Relaxed structures from a DFT study of an O vacancy near the interface of SiO2 on the polar faces of 4H-SiC

They can include metastable forms and reference structures, such as a clean host or a free molecule. Learned potentials proposed many of the starting structures, and made any amorphous part.

A reaction's end (C91H10O63Si120), relaxed in r2SCAN:
284
Lattice="11.0972 0 0 -0.4268 11.089 0 -0.8096 0.6209 25.9901" pbc="T T T"
C 4.029 4.621 0.456
C 0.861 5.292 0.527
C 3.186 7.618 0.619
C 7.974 1.032 0.74
C 4.937 1.633 0.661
C 6.168 6.844 0.716
C 8.287 9.013 0.716
C 10.865 0.086 0.79
C 7.029 3.876 0.782
C 0.194 8.266 0.826
C 5.318 9.804 0.792
C 2.328 10.555 0.789
C 1.873 2.341 0.913
C 10.011 3.009 0.86
C 9.177 6.049 0.862
Si 2.681 5.828 1.062
Si 3.612 2.888 1.252
Si 5.717 5.112 1.279
Si 4.889 8.067 1.345
Si 7.047 10.309 1.279
Si 1.46 0.636 1.449
Si 6.605 2.164 1.358
Si 0.598 3.596 1.371
Si 8.728 4.296 1.422
Si -0.224 6.555 1.447
Si 7.857 7.306 1.368
Si 1.907 8.804 1.352
Si 9.992 9.477 1.401
Si 4.048 11.034 1.378
Si 9.634 1.331 1.532
C 2.73 5.828 3.078
C 6.598 2.138 3.245
C 3.628 2.893 3.182
C 5.719 5.096 3.188
C 7.875 7.306 3.247
C 4.88 8.061 3.223
C 1.909 8.792 3.241
C 7.039 10.3 3.202
C 1.467 0.639 3.311
C 0.611 3.625 3.263
C 8.727 4.34 3.288
C -0.22 6.559 3.3
C 10.002 9.504 3.279
C 4.04 11.027 3.254
C 9.603 1.367 3.36
Si 2.336 4.123 3.816
Si 4.432 6.324 3.802
Si 1.498 7.055 3.849
Si 6.592 8.558 3.845
Si 6.176 0.418 3.872
Si 3.188 1.17 3.872
Si 0.213 1.894 3.928
Si 8.298 2.617 3.908
Si 5.311 3.376 3.852
Si 10.44 4.838 3.908
Si 7.428 5.582 3.86
Si 9.582 7.788 3.899
Si 3.608 9.296 3.872
Si 0.619 10.004 3.908
Si 8.729 10.733 3.92
C 2.341 4.12 5.736
C 4.445 6.332 5.719
C 6.588 8.557 5.744
C 6.171 0.408 5.764
C 3.186 1.165 5.773
C 0.201 1.895 5.804
C 8.295 2.622 5.786
C 5.315 3.372 5.753
C 10.438 4.843 5.785
C 7.435 5.588 5.753
C 1.493 7.063 5.751
C 9.583 7.796 5.781
C 3.606 9.296 5.767
C 0.619 10.014 5.796
C 8.724 10.743 5.797
Si 1.48 0.661 6.411
Si 9.579 1.388 6.397
Si 6.584 2.13 6.389
Si 3.612 2.888 6.391
Si 0.639 3.625 6.389
Si 8.723 4.354 6.383
Si 5.723 5.105 6.364
Si 2.76 5.836 6.385
Si -0.217 6.571 6.381
Si 7.861 7.318 6.371
Si 4.881 8.056 6.372
Si 1.907 8.786 6.4
Si 10.009 9.519 6.415
Si 7.014 10.269 6.407
Si 4.037 11.018 6.399
C 5.722 5.11 8.25
C 7.859 7.329 8.248
C 1.476 0.667 8.301
C 9.576 1.388 8.269
C 6.578 2.123 8.271
C 3.611 2.883 8.292
C 0.642 3.626 8.268
C 8.727 4.356 8.26
C 2.757 5.839 8.286
C -0.215 6.58 8.258
C 4.884 8.059 8.27
C 1.905 8.792 8.29
C 10.008 9.53 8.298
C 7.012 10.276 8.299
C 4.032 11.017 8.295
Si 6.988 3.857 8.847
Si 9.159 6.113 8.838
Si 7.872 0.915 8.926
Si 4.88 1.649 8.946
Si 1.907 2.398 8.932
Si 10.036 3.105 8.859
Si 4.03 4.606 8.924
Si 1.05 5.345 8.919
Si 6.161 6.829 8.897
Si 3.187 7.563 8.923
Si 0.196 8.298 8.915
Si 8.293 9.042 8.916
Si 5.305 9.78 8.929
Si 2.328 10.52 8.924
Si -0.666 11.263 8.92
C 10.046 3.096 10.72
C 6.98 3.85 10.698
C 9.157 6.121 10.688
C 7.874 0.923 10.836
C 1.903 2.409 10.839
C 4.034 4.609 10.831
C 1.046 5.344 10.828
C 6.162 6.831 10.797
C 3.189 7.571 10.828
C 0.19 8.296 10.806
C 8.292 9.045 10.811
C 5.305 9.785 10.834
C 2.322 10.525 10.813
C -0.672 11.274 10.812
C 4.877 1.65 10.875
Si 8.727 4.356 11.115
Si 1.468 0.676 11.423
Si 5.766 5.094 11.4
Si -0.263 6.563 11.412
Si 7.877 7.301 11.405
Si 1.893 8.801 11.432
Si 10.009 9.543 11.412
Si 7.016 10.28 11.45
Si 9.583 1.428 11.463
Si 6.601 2.165 11.461
Si 3.598 2.9 11.505
Si 0.598 3.622 11.463
Si 2.76 5.847 11.456
Si 4.897 8.063 11.473
Si 4.016 10.999 11.488
C 8.732 4.343 12.839
C 1.471 0.679 13.282
C 5.809 5.084 13.282
C -0.293 6.538 13.317
C 7.894 7.275 13.305
C 1.873 8.801 13.308
C 10.01 9.562 13.283
C 7.015 10.283 13.337
C 9.58 1.458 13.44
C 6.614 2.18 13.396
C 0.559 3.627 13.414
C 2.778 5.865 13.354
C 4.912 8.062 13.417
C 4.012 10.985 13.41
C 3.579 2.921 13.468
Si 7.631 5.441 13.815
Si 8.35 2.883 13.896
Si 10.19 4.795 13.865
Si 4.545 6.306 13.923
Si 1.416 7.075 13.904
Si 9.589 7.821 13.873
Si 0.611 10.048 13.904
Si 8.723 10.786 13.938
Si 6.163 0.43 13.968
Si 3.156 1.149 13.979
Si 0.221 1.877 14.005
Si 5.34 3.417 13.973
Si 2.245 4.199 14.023
Si 6.655 8.533 13.98
Si 3.551 9.225 14.046
C 8.714 4.41 15.163
H 1.261 7.149 15.351
O 9.526 7.966 15.507
O 6.048 0.424 15.584
O 2.947 1.028 15.614
O 5.495 3.635 15.607
O 1.998 4.501 15.631
O 4.766 6.179 15.555
O 6.979 8.584 15.615
O 0.661 10.214 15.553
O 8.725 10.544 15.572
O 0.423 1.665 15.67
O 3.323 8.969 15.67
Si 8.476 9.037 16.146
Si 1.519 0.547 16.243
H 8.695 4.45 16.248
Si 5.166 4.932 16.519
Si 6.209 0.752 17.139
H 10.397 1.779 17.086
Si 2.385 5.165 17.056
O 2.425 6.779 17.096
Si 3.072 8.27 17.126
O 7.443 1.775 17.306
O 3.857 4.599 17.411
O 6.251 5.319 17.646
O 4.878 1.481 17.721
O 8.735 9.03 17.718
O 4.532 8.187 17.804
O 1.193 11.502 17.849
O 6.054 10.423 17.882
O 10.012 1.573 17.951
O 2.096 9.125 18.099
O 1.44 4.576 18.224
Si 8.591 2.18 18.364
O 8.664 3.809 18.441
O 8.905 6.536 18.621
Si 5.557 9.087 18.655
Si 8.374 8.038 18.936
Si 1.477 10.34 18.975
Si 4.55 2.241 19.115
O 6.766 8.102 19.069
O 2.979 2.605 19.218
Si 5.846 5.081 19.238
O 5.459 3.524 19.397
Si 8.647 5.125 19.384
Si 1.877 3.726 19.538
H 4.802 5.98 19.716
O 0.089 10.002 19.725
O 8.175 1.513 19.784
O 4.832 9.576 20
O 0.531 3.018 20.096
O 7.204 5.275 20.099
O 2.507 10.716 20.192
O 4.975 1.2 20.267
O 9.042 8.605 20.282
O 9.775 4.924 20.507
O 2.471 4.756 20.676
Si 4.066 10.811 20.68
Si 10.079 9.698 20.864
Si -0.523 3.68 21.14
Si 8.701 1.226 21.281
O 9.265 11.026 21.318
O 1.116 6.866 21.641
O 9.575 2.548 21.698
Si 1.75 5.408 21.97
O 7.39 1 22.228
O 0.445 4.424 22.219
O -0.329 9.012 22.17
O 4.548 10.743 22.225
Si 0.317 7.683 22.797
Si 5.679 11.544 23.085
O 2.694 5.617 23.271
O -0.745 6.703 23.532
H 0.615 3.902 23.655
O 5.301 1.566 23.914
O 1.35 7.973 23.991
H 1.673 2.897 24.099
O 4.097 3.684 24.174
O 9.796 1.968 24.315
O 9.318 4.462 24.294
O 5.093 5.973 24.325
O 4.062 8.243 24.283
O 6.767 8.185 24.323
O 6.223 10.601 24.263
O 2.68 1.558 24.37
O 1.217 3.703 24.389
O 2.501 10.169 24.383
O 8.77 10.319 24.361
O 0.051 11.214 24.356
Si 3.658 5.172 24.525
Si 4.127 2.212 24.779
Si 5.386 7.482 24.844
Si 2.576 8.613 24.789
Si 9.957 5.889 24.87
Si 7.364 9.634 24.852
Si 9.673 11.579 24.917
Si 1.54 11.31 24.95
Si 8.924 3.094 25.114
O 7.524 2.135 25.34
O 8.631 6.691 25.418
H 6.27 4.477 25.678
H -0.64 8.841 25.72
H 4.49 10.446 25.69
H 0.942 2.971 25.816

A reaction's end (C91H10O63Si120), relaxed in r2SCAN:
284
Lattice="11.0972 0 0 -0.4268 11.089 0 -0.8096 0.6209 25.9901" pbc="T T T"
C 4.023 4.61 0.452
C 0.855 5.282 0.523
C 3.18 7.607 0.616
C 7.968 1.022 0.737
C 4.931 1.622 0.658
C 6.161 6.833 0.712
C 8.281 9.002 0.713
C 10.859 0.076 0.786
C 7.022 3.865 0.778
C 0.188 8.256 0.822
C 5.312 9.794 0.789
C 2.322 10.544 0.786
C 1.867 2.33 0.909
C 10.005 2.999 0.857
C 9.171 6.038 0.858
Si 2.675 5.818 1.059
Si 3.606 2.878 1.249
Si 5.711 5.102 1.276
Si 4.883 8.056 1.341
Si 1.901 8.793 1.348
Si 7.041 10.298 1.276
Si 1.454 0.625 1.445
Si 6.599 2.153 1.354
Si 0.592 3.585 1.367
Si 8.722 4.285 1.418
Si -0.23 6.544 1.443
Si 7.851 7.295 1.364
Si 9.986 9.466 1.397
Si 4.042 11.024 1.374
Si 9.628 1.321 1.528
C 2.724 5.818 3.075
C 6.592 2.128 3.241
C 3.622 2.882 3.178
C 5.712 5.085 3.184
C 7.869 7.295 3.244
C 4.873 8.05 3.219
C 1.903 8.781 3.237
C 7.033 10.289 3.198
C 4.034 11.017 3.25
C 1.461 0.629 3.307
C 0.605 3.614 3.259
C 8.721 4.33 3.284
C -0.226 6.549 3.296
C 9.996 9.494 3.275
C 9.597 1.356 3.356
Si 5.305 3.366 3.848
Si 2.33 4.113 3.813
Si 4.426 6.314 3.798
Si 1.492 7.045 3.845
Si 6.586 8.548 3.842
Si 6.17 0.407 3.868
Si 3.182 1.159 3.869
Si 0.207 1.884 3.924
Si 8.292 2.607 3.905
Si 10.434 4.828 3.904
Si 7.422 5.571 3.857
Si 9.576 7.778 3.895
Si 3.602 9.285 3.868
Si 0.613 9.994 3.904
Si 8.723 10.722 3.916
C 5.309 3.362 5.749
C 2.335 4.109 5.732
C 7.429 5.577 5.749
C 4.439 6.322 5.716
C 1.487 7.052 5.747
C 6.582 8.547 5.741
C 6.165 0.398 5.761
C 3.18 1.155 5.769
C 0.195 1.884 5.8
C 8.289 2.611 5.782
C 10.431 4.833 5.781
C 9.577 7.786 5.778
C 3.6 9.286 5.763
C 0.613 10.004 5.792
C 8.718 10.732 5.793
Si 1.474 0.651 6.407
Si 9.573 1.377 6.394
Si 6.578 2.119 6.385
Si 3.605 2.877 6.388
Si 0.633 3.614 6.385
Si 8.717 4.344 6.379
Si 5.717 5.094 6.36
Si 2.754 5.825 6.382
Si -0.223 6.56 6.377
Si 7.855 7.308 6.368
Si 4.875 8.046 6.368
Si 1.901 8.776 6.396
Si 10.003 9.509 6.412
Si 7.008 10.258 6.404
Si 4.031 11.008 6.395
C 5.716 5.099 8.246
C 7.853 7.319 8.244
C 1.47 0.656 8.297
C 9.569 1.377 8.266
C 6.572 2.113 8.267
C 3.604 2.873 8.288
C 0.636 3.615 8.264
C 8.72 4.345 8.256
C 2.751 5.828 8.282
C -0.221 6.569 8.254
C 4.878 8.049 8.266
C 1.899 8.782 8.286
C 10.002 9.52 8.294
C 7.005 10.265 8.295
C 4.026 11.006 8.292
Si 6.982 3.846 8.843
Si 9.153 6.102 8.835
Si 7.865 0.905 8.922
Si 4.873 1.639 8.943
Si 1.901 2.388 8.928
Si 10.03 3.095 8.856
Si 4.024 4.596 8.92
Si 1.044 5.334 8.915
Si 6.155 6.818 8.894
Si 3.18 7.553 8.919
Si 0.19 8.287 8.911
Si 8.287 9.032 8.912
Si 5.299 9.77 8.925
Si 2.322 10.509 8.921
Si -0.672 11.253 8.916
C 10.039 3.086 10.716
C 6.973 3.84 10.695
C 9.151 6.111 10.685
C 7.868 0.913 10.833
C 1.897 2.399 10.835
C 4.028 4.599 10.827
C 1.04 5.334 10.825
C 6.156 6.821 10.793
C 3.183 7.56 10.825
C 0.184 8.286 10.802
C 8.286 9.035 10.807
C 5.299 9.775 10.83
C 2.316 10.515 10.81
C -0.678 11.264 10.809
C 4.87 1.64 10.871
Si 8.721 4.346 11.111
Si 1.462 0.665 11.419
Si 5.76 5.084 11.396
Si -0.269 6.553 11.409
Si 7.871 7.29 11.401
Si 1.887 8.791 11.428
Si 10.003 9.533 11.408
Si 7.009 10.27 11.446
Si 9.577 1.418 11.459
Si 6.595 2.155 11.457
Si 3.591 2.89 11.502
Si 0.592 3.612 11.459
Si 2.754 5.837 11.452
Si 4.89 8.053 11.469
Si 4.01 10.989 11.484
C 8.726 4.332 12.835
C 1.465 0.669 13.278
C 5.803 5.074 13.278
C -0.299 6.528 13.313
C 7.888 7.265 13.302
C 1.867 8.791 13.305
C 10.004 9.551 13.279
C 7.009 10.273 13.334
C 9.573 1.448 13.437
C 6.607 2.17 13.393
C 0.552 3.617 13.41
C 2.772 5.855 13.351
C 4.906 8.052 13.414
C 4.006 10.975 13.406
C 3.572 2.911 13.464
Si 7.624 5.431 13.811
Si 8.344 2.872 13.892
Si 10.184 4.785 13.862
Si 4.538 6.295 13.919
Si 1.41 7.065 13.901
Si 9.582 7.81 13.87
Si 0.605 10.037 13.9
Si 8.717 10.776 13.934
Si 6.156 0.42 13.965
Si 3.15 1.139 13.976
Si 0.214 1.867 14.001
Si 5.334 3.407 13.969
Si 2.239 4.189 14.02
Si 6.649 8.523 13.976
Si 3.545 9.214 14.042
C 8.708 4.399 15.159
H 1.254 7.139 15.347
O 9.52 7.956 15.503
O 0.655 10.204 15.549
O 6.042 0.413 15.58
O 2.941 1.017 15.611
O 5.489 3.625 15.604
O 1.992 4.491 15.627
O 4.76 6.169 15.552
O 6.972 8.573 15.612
O 8.719 10.534 15.569
O 0.417 1.655 15.666
O 3.317 8.959 15.666
Si 8.469 9.027 16.142
Si 1.513 0.537 16.239
H 8.689 4.44 16.244
Si 5.159 4.922 16.516
Si 6.202 0.742 17.136
H 10.39 1.77 17.082
Si 2.379 5.155 17.053
O 2.419 6.768 17.093
Si 3.066 8.26 17.122
O 7.435 1.766 17.302
O 3.85 4.588 17.407
O 6.244 5.309 17.642
O 4.871 1.471 17.718
O 8.728 9.02 17.714
O 4.526 8.177 17.8
O 1.186 11.491 17.845
O 10.005 1.564 17.947
O 6.047 10.413 17.879
O 2.09 9.115 18.095
O 1.434 4.566 18.22
Si 8.584 2.17 18.36
O 8.657 3.799 18.438
O 8.897 6.525 18.617
Si 5.55 9.077 18.652
Si 8.367 8.028 18.932
Si 1.47 10.33 18.971
Si 4.542 2.231 19.112
O 6.759 8.092 19.066
O 2.972 2.595 19.215
Si 5.838 5.071 19.234
O 5.452 3.514 19.393
Si 8.639 5.115 19.38
Si 1.869 3.715 19.535
H 4.795 5.97 19.712
O 0.082 9.991 19.721
O 8.168 1.502 19.779
O 4.825 9.566 19.997
O 0.523 3.008 20.092
O 7.196 5.265 20.096
O 2.5 10.706 20.188
O 4.968 1.19 20.264
O 9.035 8.595 20.279
O 9.767 4.914 20.504
O 2.464 4.745 20.673
Si 4.059 10.801 20.677
Si 10.073 9.687 20.86
Si -0.53 3.67 21.136
Si 8.694 1.216 21.277
O 9.258 11.016 21.314
O 1.109 6.856 21.638
O 9.568 2.538 21.694
Si 1.743 5.397 21.967
O 7.383 0.989 22.224
O 0.437 4.414 22.216
O -0.336 9.002 22.166
O 4.542 10.732 22.222
Si 0.31 7.672 22.794
Si 5.672 11.533 23.082
O 2.688 5.607 23.268
O -0.752 6.694 23.529
H 0.607 3.888 23.653
O 5.295 1.556 23.91
O 1.343 7.963 23.987
H 1.669 2.884 24.093
O 4.091 3.673 24.171
O 9.791 1.957 24.312
O 9.312 4.451 24.29
O 5.087 5.963 24.321
O 4.055 8.232 24.28
O 6.761 8.175 24.319
O 6.217 10.59 24.26
O 2.675 1.546 24.365
O 1.213 3.69 24.384
O 2.495 10.157 24.379
O 8.764 10.308 24.357
O 0.046 11.203 24.352
Si 3.653 5.161 24.521
Si 4.121 2.202 24.775
Si 5.38 7.471 24.84
Si 2.57 8.602 24.785
Si 7.357 9.623 24.848
Si 9.95 5.878 24.866
Si 1.534 11.299 24.946
Si 9.667 11.569 24.913
Si 8.918 3.084 25.11
O 7.518 2.123 25.336
O 8.623 6.679 25.414
H 6.264 4.467 25.674
H -0.646 8.831 25.716
H 4.484 10.435 25.686
H 0.937 2.963 25.811

A reaction's end (C91H10O63Si120), relaxed in HSE06:
284
Lattice="11.0972 0 0 -0.4268 11.089 0 -0.8096 0.6209 25.9901" pbc="T T T"
C 4.028 4.621 0.471
C 0.859 5.293 0.547
C 3.182 7.617 0.637
C 4.941 1.633 0.677
C 6.164 6.846 0.734
C 8.283 9.019 0.732
C 10.865 0.091 0.811
C 7.977 1.041 0.754
C 7.028 3.879 0.801
C 0.193 8.269 0.844
C 5.319 9.807 0.807
C 2.328 10.557 0.809
C 1.875 2.348 0.926
C 10.011 3.011 0.886
C 9.179 6.052 0.869
Si 2.679 5.828 1.082
Si 3.616 2.89 1.267
Si 5.714 5.113 1.295
Si 7.047 10.317 1.296
Si 6.606 2.167 1.379
Si 0.599 3.599 1.391
Si 8.728 4.301 1.439
Si 7.857 7.308 1.379
Si 4.886 8.07 1.358
Si 1.906 8.806 1.369
Si 9.99 9.48 1.417
Si 4.05 11.037 1.394
Si 1.461 0.641 1.464
Si -0.226 6.557 1.464
Si 9.634 1.333 1.555
C 2.73 5.829 3.087
C 3.629 2.894 3.193
C 5.717 5.098 3.2
C 4.878 8.063 3.235
C 7.039 10.303 3.214
C 1.468 0.643 3.324
C 6.598 2.141 3.261
C 0.612 3.627 3.279
C 8.727 4.344 3.302
C -0.22 6.561 3.315
C 7.875 7.308 3.258
C 1.909 8.794 3.254
C 10.001 9.507 3.292
C 4.041 11.029 3.267
C 9.603 1.369 3.379
Si 2.338 4.125 3.827
Si 4.431 6.326 3.811
Si 6.176 0.42 3.883
Si 3.188 1.173 3.882
Si 0.213 1.897 3.939
Si 8.298 2.62 3.92
Si 5.311 3.379 3.863
Si 10.44 4.84 3.92
Si 7.427 5.585 3.87
Si 1.499 7.057 3.859
Si 9.581 7.79 3.909
Si 6.592 8.561 3.853
Si 3.608 9.298 3.883
Si 0.619 10.007 3.918
Si 8.728 10.734 3.932
C 2.343 4.121 5.741
C 4.445 6.334 5.724
C 6.588 8.559 5.749
C 6.171 0.41 5.772
C 3.187 1.167 5.779
C 0.202 1.896 5.812
C 8.295 2.623 5.794
C 5.315 3.374 5.76
C 10.438 4.844 5.792
C 7.435 5.59 5.759
C 1.495 7.064 5.756
C 9.583 7.798 5.788
C 3.606 9.298 5.773
C 0.62 10.016 5.803
C 8.724 10.743 5.806
Si 1.482 0.662 6.415
Si 9.579 1.388 6.4
Si 6.584 2.131 6.393
Si 3.612 2.889 6.396
Si 0.64 3.626 6.392
Si 8.723 4.356 6.386
Si 5.723 5.107 6.367
Si 2.761 5.837 6.39
Si -0.216 6.572 6.383
Si 7.861 7.32 6.373
Si 4.881 8.057 6.375
Si 1.908 8.788 6.403
Si 10.009 9.52 6.419
Si 7.013 10.269 6.412
Si 4.037 11.02 6.404
C 5.722 5.111 8.249
C 7.859 7.33 8.247
C 1.477 0.667 8.303
C 9.576 1.387 8.269
C 6.578 2.123 8.271
C 3.611 2.883 8.293
C 0.644 3.627 8.268
C 8.727 4.356 8.261
C 2.758 5.839 8.287
C -0.213 6.58 8.256
C 4.884 8.06 8.27
C 1.906 8.793 8.29
C 10.009 9.531 8.299
C 7.011 10.276 8.3
C 4.033 11.018 8.297
Si 6.987 3.857 8.841
Si 9.161 6.114 8.832
Si 7.872 0.916 8.924
Si 4.88 1.649 8.947
Si 1.908 2.399 8.931
Si 10.038 3.104 8.854
Si 4.031 4.606 8.922
Si 1.051 5.345 8.917
Si 6.161 6.83 8.894
Si 3.188 7.564 8.921
Si 0.197 8.298 8.912
Si 8.294 9.043 8.913
Si 5.305 9.781 8.928
Si 2.33 10.52 8.923
Si -0.666 11.264 8.918
C 10.049 3.094 10.712
C 6.979 3.849 10.689
C 9.159 6.123 10.678
C 7.875 0.924 10.831
C 1.905 2.409 10.834
C 4.035 4.609 10.825
C 1.047 5.343 10.822
C 6.162 6.832 10.789
C 3.191 7.57 10.822
C 0.192 8.295 10.799
C 8.292 9.045 10.804
C 5.305 9.785 10.829
C 2.324 10.525 10.809
C -0.671 11.274 10.806
C 4.877 1.65 10.871
Si 8.729 4.355 11.092
Si 1.468 0.676 11.413
Si 5.768 5.094 11.388
Si 2.761 5.846 11.446
Si -0.262 6.562 11.401
Si 7.878 7.3 11.393
Si 1.895 8.8 11.422
Si 10.01 9.542 11.4
Si 7.016 10.28 11.441
Si 9.584 1.427 11.456
Si 6.602 2.166 11.452
Si 3.598 2.9 11.5
Si 0.599 3.621 11.455
Si 4.897 8.063 11.465
Si 4.017 10.999 11.483
C 8.735 4.34 12.815
C 1.471 0.678 13.269
C 5.813 5.084 13.267
C 2.781 5.864 13.341
C -0.291 6.534 13.302
C 7.896 7.271 13.289
C 1.875 8.799 13.296
C 10.011 9.559 13.268
C 7.015 10.283 13.326
C 9.579 1.457 13.428
C 6.616 2.181 13.383
C 0.558 3.625 13.402
C 4.914 8.062 13.405
C 4.014 10.984 13.404
C 3.578 2.921 13.458
Si 10.19 4.793 13.842
Si 7.635 5.437 13.791
Si 8.352 2.884 13.872
Si 4.548 6.304 13.906
Si 1.418 7.072 13.888
Si 9.59 7.817 13.853
Si 0.612 10.047 13.887
Si 8.724 10.781 13.922
Si 6.165 0.432 13.959
Si 3.154 1.148 13.968
Si 0.22 1.875 13.992
Si 5.343 3.419 13.957
Si 2.245 4.2 14.011
Si 6.659 8.53 13.96
Si 3.551 9.222 14.035
C 8.716 4.407 15.13
H 1.263 7.142 15.335
O 4.772 6.176 15.535
O 9.53 7.957 15.484
O 0.66 10.212 15.532
O 6.059 0.439 15.574
O 2.939 1.026 15.599
O 5.5 3.64 15.587
O 1.993 4.507 15.616
O 6.985 8.575 15.591
O 8.729 10.53 15.553
O 0.419 1.658 15.654
O 3.324 8.966 15.657
Si 8.479 9.024 16.122
Si 1.514 0.541 16.225
H 8.7 4.447 16.214
Si 5.166 4.932 16.5
Si 2.387 5.171 17.039
Si 6.206 0.758 17.132
H 10.393 1.794 17.068
O 2.429 6.782 17.072
Si 3.068 8.273 17.114
O 7.445 1.768 17.316
O 3.856 4.601 17.386
O 6.243 5.314 17.633
O 4.88 1.492 17.711
O 8.732 9.007 17.692
O 4.519 8.203 17.807
O 1.188 11.485 17.83
O 10.016 1.597 17.935
O 6.037 10.427 17.87
O 2.081 9.114 18.084
O 1.453 4.597 18.22
Si 8.595 2.184 18.363
O 8.653 3.812 18.438
O 8.898 6.53 18.634
Si 5.553 9.095 18.652
Si 8.37 8.036 18.924
Si 1.474 10.331 18.962
Si 4.539 2.247 19.103
O 6.764 8.113 19.056
O 2.972 2.616 19.206
Si 5.832 5.081 19.222
O 5.444 3.527 19.39
Si 8.632 5.12 19.389
Si 1.878 3.742 19.532
H 4.789 5.982 19.695
O 0.097 9.999 19.732
O 8.201 1.516 19.784
O 4.846 9.585 20.004
O 0.528 3.04 20.081
O 7.184 5.274 20.089
O 2.514 10.704 20.17
O 4.958 1.206 20.253
O 9.041 8.612 20.262
O 9.746 4.904 20.522
O 2.471 4.757 20.682
Si 4.066 10.816 20.671
Si 10.082 9.687 20.861
Si -0.522 3.675 21.139
Si 8.714 1.218 21.281
O 9.266 11.011 21.32
O 9.601 2.526 21.703
O 1.12 6.853 21.662
Si 1.752 5.396 21.982
O 7.395 1 22.219
O 0.445 4.415 22.219
O -0.339 8.985 22.164
O 4.55 10.762 22.216
Si 0.316 7.67 22.811
Si 5.685 11.55 23.079
O 2.691 5.593 23.287
H 0.625 3.853 23.637
O -0.735 6.693 23.56
O 5.312 1.568 23.92
O 1.352 7.974 23.997
H 1.685 2.857 24.105
O 4.111 3.682 24.199
O 9.777 1.965 24.34
O 9.309 4.462 24.33
O 5.086 5.978 24.344
O 4.056 8.245 24.306
O 6.233 10.602 24.251
O 2.7 1.547 24.387
O 1.211 3.654 24.379
O 6.761 8.189 24.35
O 2.489 10.164 24.404
O 8.774 10.32 24.392
O 0.052 11.233 24.381
Si 3.66 5.166 24.541
Si 4.141 2.208 24.793
Si 2.57 8.611 24.806
Si 9.958 5.885 24.897
Si 5.38 7.485 24.864
Si 7.361 9.64 24.866
Si 9.671 11.584 24.941
Si 1.542 11.312 24.971
Si 8.92 3.094 25.144
O 7.519 2.144 25.38
O 8.639 6.695 25.443
H 6.268 4.479 25.698
H -0.643 8.845 25.74
H 4.491 10.448 25.704
H 0.948 2.987 25.828
